Relaxed surfaces of NbTi5C3 (C2/m)

Miller indices refer to the conventional cell with roughly a = 5.4 Å, b = 9.3 Å, c = 9.9 Å, beta = 100.4°. A slab's termination, or an adsorbate's site, needn't be the most stable one. Unless it was free, the lattice is the bulk crystal's, which may come from another functional.

A (101) slab (30 C, 10 Nb and 50 Ti atoms), relaxed in r2SCAN:
90
Lattice="9.2932 0 0 0 12.0907 0 0 0 23.4039" pbc="T T F"
C 1.561 4.844 7.308
C 7.733 4.844 7.308
C 4.647 4.856 7.282
C 4.647 10.915 7.337
C 1.548 10.904 7.375
C 7.745 10.904 7.375
Ti 0 0.228 7.528
Ti 3.093 0.221 7.519
Ti 6.2 0.221 7.519
Nb 0 6.293 7.48
Ti 3.102 6.256 7.497
Ti 6.191 6.256 7.497
Ti 3.111 3.443 7.567
Ti 6.182 3.443 7.567
Ti 0 9.495 7.634
Ti 3.101 9.504 7.594
Ti 6.192 9.504 7.594
Nb 0 3.393 7.652
Ti 1.552 4.905 9.52
Nb 4.647 4.871 9.544
Ti 7.741 4.905 9.52
Ti 1.554 10.976 9.549
Ti 4.647 10.979 9.532
Ti 7.74 10.976 9.549
C 0 0.328 9.608
C 3.099 0.343 9.589
C 6.194 0.343 9.589
Ti 1.544 1.766 9.593
Ti 4.647 1.777 9.579
Ti 7.75 1.766 9.593
C 0 6.386 9.567
C 3.076 6.374 9.588
C 6.217 6.374 9.588
Ti 1.561 7.825 9.573
Ti 7.732 7.825 9.573
Nb 4.647 7.884 9.563
Ti 0 0.501 11.694
Ti 3.102 0.503 11.674
Ti 6.191 0.503 11.674
C 1.551 1.945 11.702
C 4.647 1.945 11.702
C 7.743 1.945 11.702
Ti 0 3.389 11.71
Ti 3.102 3.388 11.73
Ti 6.191 3.388 11.73
Nb 0 6.504 11.69
Ti 3.1 6.537 11.681
Ti 6.193 6.537 11.681
C 1.574 7.991 11.702
C 4.647 7.991 11.702
C 7.719 7.991 11.702
Ti 3.1 9.444 11.723
Ti 6.193 9.444 11.723
Nb 0 9.478 11.714
Ti 1.544 2.125 13.811
Ti 4.647 2.114 13.825
Ti 7.75 2.125 13.811
C 3.099 3.547 13.815
C 6.194 3.547 13.815
C 0 3.562 13.796
Nb 4.647 8.097 13.841
Ti 1.561 8.156 13.831
Ti 7.732 8.156 13.831
C 0 9.596 13.837
C 3.076 9.608 13.816
C 6.217 9.608 13.816
Ti 1.554 5.006 13.855
Ti 4.647 5.002 13.871
Ti 7.74 5.006 13.855
Ti 1.552 11.076 13.884
Nb 4.647 11.11 13.86
Ti 7.741 11.076 13.884
Ti 3.111 0.448 15.837
Ti 6.182 0.448 15.837
Nb 0 0.498 15.752
Ti 0 6.486 15.77
Ti 3.101 6.477 15.809
Ti 6.192 6.477 15.809
Ti 0 3.662 15.875
Ti 3.093 3.67 15.885
Ti 6.2 3.67 15.885
Nb 0 9.689 15.924
Ti 3.102 9.726 15.907
Ti 6.191 9.726 15.907
C 1.548 5.077 16.029
C 7.745 5.077 16.029
C 4.647 5.067 16.067
C 1.561 11.137 16.096
C 4.647 11.125 16.122
C 7.733 11.137 16.096

A (111) slab (36 C, 12 Nb and 60 Ti atoms), relaxed in r2SCAN:
108
Lattice="10.7182 0 0 3.6056 11.5406 0 0 0 26.4378" pbc="T T F"
C 14.049 11.466 7.578
Ti 9.785 1.745 8.088
Ti 12.396 10.643 8.132
Ti 4.467 1.854 8.187
Ti 10.794 4.945 8.176
Ti 6.224 7.587 8.186
Ti 11.552 7.634 8.16
Ti 7.261 10.67 8.231
Ti 5.371 4.918 8.292
C 2.733 0.894 8.543
C 7.968 0.909 8.584
C 4.436 6.696 8.617
C 9.793 6.675 8.619
Nb 4.572 11.401 9.17
Ti 2.647 5.724 9.329
Ti 8.056 5.691 9.29
Nb 9.844 11.409 9.308
Nb 1.787 2.69 9.378
Nb 7.14 2.703 9.352
Ti 8.96 8.443 9.391
Ti 3.59 8.45 9.378
C 10.712 1.629 9.968
C 5.359 1.683 10.04
C 11.611 4.627 9.964
C 7.17 7.459 9.988
C 12.519 7.516 9.972
Ti 3.601 0.665 10.6
Ti 8.93 0.708 10.639
Ti 4.448 3.47 10.639
Ti 9.9 3.481 10.633
Ti 5.351 6.493 10.616
Ti 10.769 6.477 10.606
Ti 6.243 9.254 10.628
Ti 11.575 9.271 10.659
C 2.656 2.47 11.289
C 8.022 2.544 11.252
C 4.447 8.315 11.273
C 9.805 8.287 11.297
Ti 0.871 1.485 11.899
Ti 6.232 1.572 11.935
Ti 1.723 4.273 11.905
Ti 7.113 4.337 11.909
Ti 8.022 7.343 11.889
Ti 2.665 7.366 11.887
Ti 3.569 10.1 11.955
Ti 8.924 10.078 11.964
C 10.715 3.292 12.599
C 5.35 3.372 12.56
C 7.134 9.146 12.565
C 12.497 9.153 12.563
Nb 3.557 2.353 13.216
Nb 8.87 2.368 13.187
Nb 4.425 5.199 13.221
Ti 5.345 8.181 13.159
Ti 10.717 8.171 13.175
Nb 9.83 5.185 13.25
Ti 6.243 10.912 13.278
Ti 11.589 10.922 13.263
C 7.984 4.261 13.839
C 2.631 4.181 13.877
C 4.453 9.947 13.872
C 9.808 9.94 13.875
Ti 10.677 0.209 14.548
Ti 11.587 3.215 14.529
Ti 6.259 3.279 14.533
Ti 12.468 5.98 14.503
Ti 7.111 6.067 14.539
Ti 8.018 8.993 14.482
Ti 13.381 9.014 14.474
Ti 5.317 0.187 14.551
C 5.325 5.082 15.148
C 12.501 10.806 15.141
C 10.678 5.009 15.186
C 7.14 10.778 15.165
Ti 2.631 1.059 15.821
Ti 7.931 1.075 15.831
Ti 3.533 4.082 15.799
Ti 8.8 4.072 15.805
Ti 9.77 6.844 15.799
Ti 4.38 6.888 15.838
Ti 5.344 9.839 15.809
Ti 10.73 9.822 15.779
C 0.812 0.093 16.45
C 2.623 5.87 16.398
C 6.18 0.037 16.466
C 7.089 2.925 16.474
C 7.988 5.923 16.47
Ti 13.345 10.65 17.047
Ti 5.335 1.828 17.109
Ti 10.644 1.862 17.147
Nb 11.56 4.849 17.086
Nb 6.194 4.862 17.06
Nb 12.462 7.684 17.13
Ti 7.997 10.643 17.059
Nb 7.015 7.692 17.268
C 3.546 0.857 17.821
C 8.907 0.877 17.819
C 10.732 6.643 17.854
C 5.249 6.658 17.895
Ti 2.61 2.634 18.145
Ti 4.327 8.422 18.206
Ti 7.905 2.607 18.262
Ti 3.514 5.699 18.251
Ti 8.915 5.808 18.349
Ti 9.91 8.45 18.306
Ti 5.363 11.506 18.251
Ti 10.753 11.459 18.277
C 8.256 7.627 18.86

A (100) slab (24 C, 8 Nb and 40 Ti atoms), relaxed in r2SCAN:
72
Lattice="9.2932 0 0 0 9.8697 0 0 0 23.9511" pbc="T T F"
Ti 3.123 4.862 7.539
Ti 6.17 4.862 7.539
Ti 1.541 9.722 7.545
Ti 7.752 9.722 7.545
Ti 0 4.786 7.609
Nb 4.647 9.564 7.679
C 3.1 1.126 7.925
C 6.193 1.126 7.925
C 0 1.186 7.867
C 1.536 6.105 7.921
C 7.757 6.105 7.921
C 4.647 6.183 7.902
Ti 1.566 2.343 8.712
Ti 7.727 2.343 8.712
Nb 4.647 2.4 8.682
Ti 0 7.281 8.742
Ti 3.061 7.301 8.75
Ti 6.232 7.301 8.75
Ti 4.647 5.213 9.935
Nb 0 0.203 9.956
Ti 3.107 0.255 9.981
Ti 6.186 0.255 9.981
Ti 1.555 5.182 9.952
Ti 7.738 5.182 9.952
C 1.573 1.54 10.678
C 7.72 1.54 10.678
C 4.647 1.586 10.662
C 0 6.447 10.691
C 3.095 6.486 10.681
C 6.198 6.486 10.681
Ti 3.091 2.84 11.329
Ti 6.203 2.84 11.329
Nb 0 2.864 11.34
Ti 1.53 7.738 11.333
Ti 7.763 7.738 11.333
Ti 4.647 7.772 11.303
Nb 4.647 0.728 12.611
Ti 1.556 0.752 12.622
Ti 7.737 0.752 12.622
Ti 0 5.689 12.648
Ti 3.116 5.723 12.618
Ti 6.177 5.723 12.618
C 0 2.006 13.289
C 3.073 2.052 13.274
C 6.22 2.052 13.274
C 1.552 6.975 13.27
C 4.647 7.015 13.26
C 7.742 6.975 13.27
Ti 1.539 3.337 13.97
Ti 7.754 3.337 13.97
Nb 4.647 3.389 13.995
Ti 0 8.249 14.016
Ti 3.091 8.279 13.999
Ti 6.202 8.279 13.999
Ti 3.081 1.248 15.239
Ti 6.213 1.248 15.239
Ti 1.585 6.16 15.201
Ti 4.647 6.181 15.209
Ti 7.708 6.16 15.201
Nb 0 1.192 15.269
C 1.547 2.466 16.026
C 7.746 2.466 16.026
C 0 7.279 16.049
C 3.11 7.357 16.031
C 6.183 7.357 16.031
C 4.647 2.406 16.084
Nb 0 3.898 16.272
Ti 4.647 8.676 16.342
Ti 3.105 3.74 16.406
Ti 6.188 3.74 16.406
Ti 1.524 8.6 16.412
Ti 7.77 8.6 16.412

A (11-3) slab (24 C, 8 Nb and 40 Ti atoms), relaxed in r2SCAN with the first 30 atoms held:
72
Lattice="5.3591 0 0 -1.6775 15.6131 0 0 0 26.2765" pbc="T T F"
C 0 0 11.22
Nb 4.477 1.94 11.241
Ti 2.728 5.892 11.151
C 1.841 7.807 11.22
Nb -0.796 13.673 11.198
Ti 0.954 9.721 11.288
Ti 0.056 7.103 12.109
Ti 1.891 14.894 12.116
C 2.665 1.201 12.17
Ti 1.79 3.134 12.233
C -0.833 9.017 12.177
Ti 3.641 10.932 12.246
Ti 0.908 0.498 13.078
C 0.034 2.43 13.142
Ti 2.74 8.313 13.066
C 1.854 10.228 13.135
Ti 4.489 4.35 13.195
Ti 0.966 12.141 13.203
Ti 0.068 9.524 14.023
Nb 3.581 1.691 14.071
C 2.699 3.631 14.092
Nb 1.817 5.572 14.113
C -0.82 11.438 14.092
Ti 3.652 13.352 14.161
Ti 0.908 2.913 14.989
C 0.004 4.833 15.042
Ti 2.754 10.735 14.981
C 1.866 12.648 15.049
Ti 4.489 6.765 15.105
Ti 0.98 14.563 15.118
Ti 0.834 5.024 7.539
Ti 2.722 12.626 7.599
C 4.454 4.275 8.242
C 0.907 11.952 8.258
Ti 0.065 2.44 8.435
Nb 0.141 13.893 8.435
Ti 3.64 6.204 8.466
Nb 1.95 10.15 8.57
Ti 2.654 3.579 9.21
C 1.845 5.509 9.238
Ti -0.758 11.26 9.293
C 3.679 13.198 9.288
Ti 0.94 7.383 9.387
Ti 2.784 15.106 9.371
C 0.951 2.757 10.21
Ti 0.08 4.714 10.199
Ti 1.916 12.43 10.234
C 1.02 14.432 10.243
Ti 1.751 0.795 10.338
C 4.509 6.654 10.254
Ti 3.618 8.552 10.344
Ti 0.082 11.923 15.927
Ti 5.312 0.177 16.038
Ti 3.603 4.097 15.951
C 2.723 6.019 16.035
Ti 1.8 7.949 16.019
C -0.812 13.833 16.008
Nb 0.904 5.285 16.916
Ti 2.755 13.172 16.87
Ti 2.596 1.341 16.981
C 0.017 7.223 17.039
C 1.83 15.037 16.995
Nb -0.855 9.191 17.091
Ti -0.037 2.471 17.719
Ti 3.585 6.498 17.811
Ti 0.034 14.35 17.797
Ti 1.914 10.335 17.937
C 0.914 0.658 18.011
C 2.725 8.404 17.957
C 0.297 9.606 18.703
Ti 2.842 15.537 18.672
Ti 1.022 7.772 18.757

A (201) slab (30 C, 10 Nb and 50 Ti atoms), relaxed in r2SCAN with the first 36 atoms held:
90
Lattice="9.2932 0 0 -4.6466 10.7084 0 0 0 26.2799" pbc="T T F"
Ti -1.548 6.796 11.002
Ti 1.548 6.796 11.002
Ti 4.647 6.796 11.003
C -3.097 8.201 11.324
C 0 8.201 11.324
C 3.097 8.201 11.324
Ti -1.548 9.606 11.645
Ti 1.548 9.606 11.645
Ti 4.647 9.606 11.644
Nb 0 1.959 12.223
Ti 3.09 1.999 12.22
Ti 6.203 1.999 12.22
C 1.573 3.416 12.531
C 4.647 3.416 12.531
C 7.72 3.416 12.531
Ti 3.09 4.833 12.842
Ti 6.203 4.833 12.842
Nb 0 4.873 12.839
Ti -3.099 7.935 13.417
Ti 0 7.935 13.418
Ti 3.099 7.935 13.417
C -1.55 9.34 13.739
C 1.55 9.34 13.739
C 4.647 9.34 13.739
Ti 1.548 0.036 14.06
Ti 4.647 0.036 14.059
Ti 7.745 0.036 14.06
Ti 1.556 3.138 14.635
Nb 4.647 3.097 14.638
Ti 7.737 3.138 14.635
C 0 4.555 14.946
C 3.074 4.555 14.946
C 6.22 4.555 14.946
Ti -1.556 5.972 15.257
Ti 1.556 5.972 15.257
Nb 4.647 6.012 15.254
C 1.556 1.323 7.546
C 4.647 1.338 7.509
C 7.737 1.323 7.546
Ti -1.545 10.669 7.49
Ti 1.545 10.669 7.49
Nb 4.647 10.599 7.589
Nb 0 2.709 8.058
Ti 3.091 2.651 8.076
Ti 6.202 2.651 8.076
Ti 0 5.674 8.839
Ti 3.094 5.692 8.797
Ti 6.199 5.692 8.797
C -1.55 7.09 8.839
C 1.55 7.09 8.839
C 4.647 7.097 8.821
Ti -3.097 8.448 9.232
Ti 3.097 8.448 9.232
Ti 0 8.452 9.224
Ti 1.543 0.833 9.715
Nb 4.647 0.796 9.714
Ti 7.75 0.833 9.715
C 3.076 2.249 10.141
C 6.217 2.249 10.141
C 0 2.272 10.123
Ti -1.558 3.681 10.418
Ti 1.558 3.681 10.418
Nb 4.647 3.727 10.424
Ti -1.546 9.097 15.837
Ti 1.546 9.097 15.837
Ti 4.647 9.082 15.84
C -3.099 10.49 16.123
C 0 10.51 16.118
C 3.099 10.49 16.123
Ti 0 1.184 16.526
Ti 3.089 1.199 16.527
Ti 6.204 1.199 16.527
Nb 0 4.264 17.07
Ti 3.094 4.304 17.063
Ti 6.2 4.304 17.063
Nb 0 7.14 17.424
C -1.56 5.677 17.466
C 1.56 5.677 17.466
C 4.647 5.651 17.492
Ti 3.11 7.073 17.477
Ti 6.183 7.073 17.477
Ti -3.087 10.104 18.163
Ti 0 10.102 18.165
Ti 3.087 10.104 18.163
C 0 0.723 18.691
C 3.099 0.745 18.686
C 6.194 0.745 18.686
Ti 1.533 2.087 18.745
Ti 4.647 2.102 18.712
Ti 7.76 2.087 18.745

A (130) slab (24 C, 8 Nb and 40 Ti atoms), relaxed in r2SCAN with the first 30 atoms held:
72
Lattice="9.2603 0 0 1.6407 9.7324 0 0 0 26.1242" pbc="T T F"
C 3.205 8.948 11.046
C 6.304 8.946 11.067
C 9.403 8.944 11.087
Ti 1.628 2.908 11.401
Ti 4.714 2.908 11.4
Ti 7.8 2.908 11.399
Nb 3.132 0.308 12.067
Ti 6.21 0.269 12.076
Ti 9.289 0.271 12.064
C 3.174 3.949 12.4
C 6.261 3.949 12.4
C 9.347 3.949 12.399
Nb 3.216 7.59 12.733
Ti 6.319 7.627 12.736
Ti 9.398 7.629 12.723
Ti 1.633 4.99 13.4
Ti 4.72 4.99 13.399
Ti 7.808 4.99 13.401
C 1.685 8.684 13.733
C 7.846 8.686 13.712
C 4.784 8.682 13.754
Ti 3.181 2.646 14.066
Ti 6.269 2.646 14.068
Ti 9.356 2.646 14.066
Ti 1.591 0.007 14.743
Ti 4.67 0.009 14.73
Nb 7.773 0.046 14.733
C 1.642 3.687 15.067
C 4.728 3.687 15.066
C 7.815 3.687 15.067
Ti 9.365 7.646 7.834
Ti 6.341 7.663 7.848
Nb 3.211 7.53 7.942
C 1.687 8.887 8.29
C 4.753 8.886 8.296
C 7.85 8.948 8.261
Ti 3.17 2.97 8.989
Ti 6.276 2.98 8.981
Ti 9.307 2.996 8.968
Ti 1.578 0.286 9.25
Ti 4.65 0.28 9.266
Nb 7.773 0.313 9.272
C 1.629 4.147 9.618
C 4.709 4.152 9.616
C 7.799 4.177 9.643
Nb 7.829 7.706 10.19
Ti 1.697 7.763 10.196
Ti 4.74 7.771 10.187
Ti 3.173 5.188 10.654
Ti 6.244 5.195 10.663
Ti 9.361 5.197 10.665
Ti 1.694 7.438 15.511
Ti 4.775 7.423 15.505
Nb 7.849 7.419 15.489
Ti 3.19 4.871 15.89
Ti 6.275 4.86 15.901
Ti 9.363 4.865 15.897
C 3.231 8.507 16.518
C 6.317 8.494 16.537
C 9.413 8.446 16.576
Ti 1.648 2.661 16.878
Ti 4.72 2.659 16.878
Ti 7.815 2.651 16.885
Nb 3.152 0.023 17.131
Ti 1.669 9.665 17.19
Ti 7.887 9.652 17.223
C 3.184 3.824 17.808
C 6.269 3.804 17.815
C 9.36 3.81 17.814
Ti 1.638 5.09 18.174
Ti 4.732 5.09 18.173
Ti 7.811 5.072 18.182

A (131) slab (30 C, 10 Nb and 50 Ti atoms), relaxed in r2SCAN with the first 36 atoms held:
90
Lattice="9.2603 0 0 -3.0004 10.3441 0 0 0 28.5604" pbc="T T F"
C 0.065 3.291 12.407
C 3.152 3.291 12.408
C 6.239 3.291 12.409
C 0.12 8.455 12.428
C 3.183 8.47 12.388
C 6.282 8.463 12.408
Ti 1.611 4.039 13.643
Ti 4.698 4.039 13.642
Ti 7.786 4.038 13.643
Ti 1.648 9.227 13.644
Ti 0.073 1.602 13.682
Ti 3.159 1.602 13.682
Ti 6.247 1.602 13.683
Nb 3.194 6.722 13.669
Ti 0.116 6.763 13.669
Ti 6.297 6.758 13.681
Ti -1.431 9.222 13.656
Nb 4.751 9.262 13.656
C 1.62 2.35 14.918
C 4.706 2.35 14.916
C 7.793 2.35 14.917
C -1.436 7.529 14.897
C 1.663 7.522 14.917
C 4.762 7.515 14.937
Ti 1.628 0.661 16.192
Ti 4.714 0.662 16.191
Ti 7.8 0.662 16.191
Ti 0.079 3.098 16.151
Ti 3.167 3.098 16.152
Ti 6.253 3.098 16.152
Nb -1.425 5.782 16.178
Ti 1.678 5.817 16.19
Ti 4.757 5.822 16.178
Nb 0.132 8.322 16.165
Ti 3.21 8.282 16.165
Ti 6.289 8.286 16.153
C 6.148 9.907 7.494
C 0.231 10.082 7.578
Ti 1.529 0.394 8.323
Nb 7.647 0.439 8.412
Ti 4.791 0.462 8.457
Ti 0.153 8.473 8.719
Nb 3.212 8.412 8.792
Ti 6.249 8.392 8.775
Ti 3.128 2.945 8.911
Ti 0.026 2.962 8.917
Ti 6.243 3.061 8.882
C 1.605 4.001 9.785
C 4.662 4.029 9.784
C 7.791 4.044 9.809
C -1.44 9.213 9.792
C 1.668 9.235 9.883
C 4.752 9.266 9.923
Ti 0.073 4.866 10.985
Ti 3.143 4.856 10.977
Ti 6.224 4.871 10.999
Ti 6.285 10.103 11.044
Nb 0.117 10.12 11.068
Ti 3.192 10.11 11.088
Ti 1.606 2.398 11.243
Ti 4.686 2.413 11.235
Ti 7.777 2.412 11.245
Nb -1.446 7.567 11.23
Ti 1.665 7.615 11.238
Ti 4.725 7.637 11.22
C 0.096 1.399 17.361
C 3.173 1.415 17.376
C 6.249 1.401 17.363
C 3.197 6.582 17.423
C 0.131 6.56 17.502
C 6.299 6.576 17.474
Ti 7.807 2.45 18.372
Ti 1.652 2.485 18.432
Ti 4.707 2.484 18.433
Nb 4.744 7.47 18.549
Ti 1.673 7.439 18.567
Ti -1.423 7.481 18.552
Nb 3.187 4.913 18.801
Ti 0.039 4.897 18.883
Ti 6.353 4.904 18.901
Ti 0.109 0.082 18.986
Ti 3.174 0.068 18.952
Ti 6.245 0.081 18.985
C 7.806 1.015 20.045
C 7.817 3.867 20.048
C 1.629 1.091 20.074
C 4.725 1.09 20.074
Ti 3.177 2.241 20.709
Ti -0.024 2.372 20.665
Ti 6.379 2.376 20.662

A (134) slab (36 C, 12 Nb and 60 Ti atoms), relaxed in r2SCAN with the first 48 atoms held:
108
Lattice="9.2603 0 0 1.5967 15.1658 0 0 0 25.8898" pbc="T T F"
C 1.641 6.918 10.799
C 4.74 6.902 10.813
C 7.802 6.934 10.786
Nb 7.813 4.782 11.03
Ti 1.656 4.806 11.059
Ti 4.735 4.816 11.05
Ti 1.611 0.403 11.387
Ti 4.698 0.404 11.386
Ti 7.786 0.402 11.387
C 3.217 13.47 11.655
C 6.303 13.471 11.655
C 9.39 13.47 11.655
Ti 3.224 11.371 11.924
Ti 6.311 11.372 11.923
Ti 9.397 11.372 11.923
Ti 3.188 6.958 12.259
Ti 6.267 6.968 12.251
Nb 9.37 6.993 12.28
C 9.381 4.84 12.524
C 3.183 4.872 12.497
C 6.282 4.856 12.511
Nb 3.194 2.72 12.741
Ti 6.297 2.745 12.77
Ti 9.376 2.754 12.762
Ti 1.676 13.508 13.097
Ti 4.764 13.506 13.098
Ti 7.849 13.507 13.098
C 1.684 11.409 13.366
C 4.771 11.408 13.366
C 7.858 11.408 13.367
Ti 1.692 9.31 13.634
Ti 4.778 9.311 13.634
Ti 7.866 9.309 13.635
Ti 1.648 4.906 13.963
Nb 4.751 4.931 13.991
Ti 7.829 4.896 13.971
C 1.663 2.794 14.222
C 4.762 2.778 14.235
C 7.824 2.811 14.209
Ti 1.678 0.683 14.481
Ti 4.757 0.693 14.473
Nb 7.835 0.658 14.453
Ti 3.23 11.445 14.809
Ti 6.317 11.446 14.809
Ti 9.405 11.444 14.81
C 3.239 9.346 15.078
C 6.325 9.347 15.077
C 9.412 9.346 15.078
Ti 4.714 8.903 7.694
Nb 7.915 9.036 7.737
Ti 1.605 9.022 7.753
C 1.745 2.129 8.324
C 7.654 2.116 8.305
Ti 1.643 0.2 8.567
Ti 4.712 0.208 8.607
Ti 7.759 0.186 8.571
Nb 9.368 11.149 8.824
Ti 3.262 11.067 8.875
Ti 6.195 11.069 8.855
C 3.174 8.973 9.048
C 6.288 8.951 9.03
C 9.384 9.001 9.193
Ti 9.324 2.49 9.306
Nb 3.188 6.84 9.356
Ti 6.273 6.859 9.372
Ti 9.358 6.916 9.367
Ti 3.181 2.436 9.587
Ti 6.23 2.438 9.578
C 3.168 0.327 9.913
C 6.238 0.336 9.94
C 0.072 0.366 9.886
Ti 1.647 13.396 10.224
Ti 7.852 13.394 10.224
C 4.753 11.267 10.323
Ti 4.763 13.357 10.265
Nb 4.747 9.101 10.532
Ti 1.657 9.042 10.566
Ti 7.802 9.032 10.571
Ti 3.245 7.222 15.309
Ti 6.311 7.25 15.292
Ti 9.405 7.209 15.3
Ti 3.22 2.825 15.671
Ti 6.286 2.849 15.67
Nb 9.391 2.899 15.697
C 3.2 0.722 15.905
C 6.284 0.722 15.938
C 0.131 0.695 16.01
Nb 4.84 13.739 16.33
Ti 7.873 13.749 16.304
Ti 1.689 9.339 16.485
Ti 4.778 9.396 16.487
Ti 7.873 9.368 16.49
Ti 1.71 13.738 16.517
C 1.689 7.249 16.725
C 4.777 7.308 16.805
C 7.863 7.258 16.763
Ti 1.684 5.154 17.04
Ti 7.852 5.124 17.069
Ti 4.769 5.179 17.051
Nb 4.739 0.8 17.296
Ti 7.808 0.823 17.316
Ti 1.694 0.857 17.31
C 3.387 14.067 17.6
C 9.317 14.053 17.556
Ti 3.191 7.261 18.094
Ti 6.334 7.316 18.121
Ti 9.431 7.265 18.085
C 6.308 5.392 18.292

A (24-1) slab (36 C, 12 Nb and 60 Ti atoms), relaxed in r2SCAN with the first 44 atoms held:
108
Lattice="11.6731 0 0 3.7954 11.7632 0 0 0 26.0284" pbc="T T F"
Nb 4.308 9.253 10.891
Ti 4.823 3.961 11.055
C 12.929 7.252 11.114
Ti 9.362 10.544 11.172
Nb 9.876 5.252 11.337
C 6.271 8.507 11.424
Ti 10.559 0.041 11.457
Ti 3.16 6.498 11.637
C 11.267 9.788 11.697
Ti 3.906 1.315 11.756
Ti 8.175 7.78 11.926
C 4.6 11.056 11.989
Ti 8.903 2.568 12.052
Ti 13.173 9.033 12.222
C 5.811 0.56 12.281
Ti 2.245 3.85 12.34
Ti 6.52 10.307 12.521
C 10.807 1.84 12.554
Nb 7.202 5.096 12.641
Ti 11.512 11.567 12.806
C 4.15 3.095 12.864
Ti 12.256 6.387 12.922
Nb 1.097 1.095 13.087
C 9.165 4.351 13.174
Ti 5.575 7.647 13.207
Ti 6.055 2.341 13.388
C 2.488 5.631 13.447
Ti 10.596 8.921 13.506
Ti 11.069 3.623 13.676
C 7.495 6.899 13.739
Ti 3.92 10.174 13.802
Ti 4.394 4.876 13.972
C 12.501 8.166 14.031
Ti 8.935 11.457 14.091
Ti 9.414 6.15 14.271
C 5.824 9.447 14.304
Nb 10.097 0.939 14.391
Ti 2.733 7.41 14.556
C 10.84 10.702 14.614
Ti 3.477 2.23 14.672
Nb 7.787 8.702 14.837
C 0.387 0.194 14.924
Ti 8.469 3.49 14.958
Ti 12.744 9.947 15.138
Nb 6.372 5.783 7.708
C 8.31 5.104 7.959
Ti 11.449 7.041 7.965
Ti 4.872 8.344 8.079
C 13.321 6.436 8.281
Ti 10.088 4.273 8.406
C 6.787 7.666 8.383
Ti 9.834 9.634 8.46
C 11.732 8.928 8.714
Ti 14.868 10.864 8.713
Ti 3.517 5.851 8.824
C 5.106 10.212 8.934
Ti 4.385 0.372 9.031
Ti 8.629 6.858 9.044
Nb 9.377 1.621 9.227
Ti 13.587 8.162 9.348
C 10.119 11.48 9.278
C 11.316 0.951 9.559
Ti 2.682 2.845 9.615
Nb 6.987 9.399 9.597
Ti 7.61 4.24 9.743
C 4.626 2.207 9.885
Ti 11.958 10.658 9.902
Ti 12.637 5.486 10.027
Ti 1.489 0.147 10.174
C 9.558 3.438 10.224
Ti 6.004 6.714 10.282
Ti 6.483 1.414 10.502
C 2.917 4.705 10.465
Ti 11.001 8.023 10.609
Ti 11.503 2.701 10.76
C 7.931 6.008 10.829
C 5.365 1.465 15.163
Ti 1.827 4.742 15.245
Ti 6.105 11.234 15.411
C 10.394 2.754 15.541
Ti 6.835 6.058 15.553
Ti 7.31 0.741 15.693
C 3.749 4.017 15.815
Ti 11.794 7.342 15.812
Ti 0.686 1.948 16.044
Nb 5.118 8.548 16.143
Ti 5.684 3.227 16.223
C 8.675 5.246 16.155
Nb 10.689 4.655 16.356
C 13.62 6.478 16.446
Ti 10.17 9.861 16.424
Ti 3.884 5.878 16.747
Ti 15.18 11.023 16.665
C 7.006 7.738 16.803
Ti 4.72 0.616 16.957
Ti 8.941 7.097 16.997
C 12.004 9.051 17.036
Ti 9.84 1.738 17.3
Ti 13.891 8.3 17.304
C 5.399 10.314 17.305
Ti 3.203 3.118 17.567
Ti 7.297 9.611 17.578
C 10.363 11.58 17.596
C 11.614 0.957 17.789
Ti 12.299 10.961 17.81
C 5.023 2.391 18.017
Nb 1.907 0.461 18.055
Ti 6.883 1.656 18.329
